Relaxed crystal structures

Mn3Cu4Si (R-3m), relaxed in r2SCAN:
{"group": "R-3m", "cell": {"a": 5.218, "c": 12.776}, "sites": [["Si", "3a", 0, 0, 0], ["Mn", "9e", 0.5, 0, 0], ["Cu", "3b", 0, 0, 0.5], ["Cu", "9d", 0.5, 0, 0.5]]}

Mn3Cu4Si (C2), relaxed in r2SCAN:
{"group": "C2", "cell": {"a": 8.875, "b": 5.302, "c": 5.31, "beta": 126.21}, "sites": [["Mn", "2a", 0, 0, 0], ["Mn", "4c", 0.2496, 0.2748, 0.5083], ["Cu", "2a", 0, 0.508, 0], ["Cu", "2b", 0, 0.5306, 0.5], ["Cu", "4c", 0.2431, 0.2591, 0.9957], ["Si", "2b", 0, 0.0172, 0.5]]}

Hf2Mn3Si (R-3m), relaxed in r2SCAN:
{"group": "R-3m", "cell": {"a": 5.019, "c": 12.438}, "sites": [["Si", "3a", 0, 0, 0], ["Hf", "6c", 0, 0, 0.3762], ["Mn", "9d", 0.5, 0, 0.5]]}
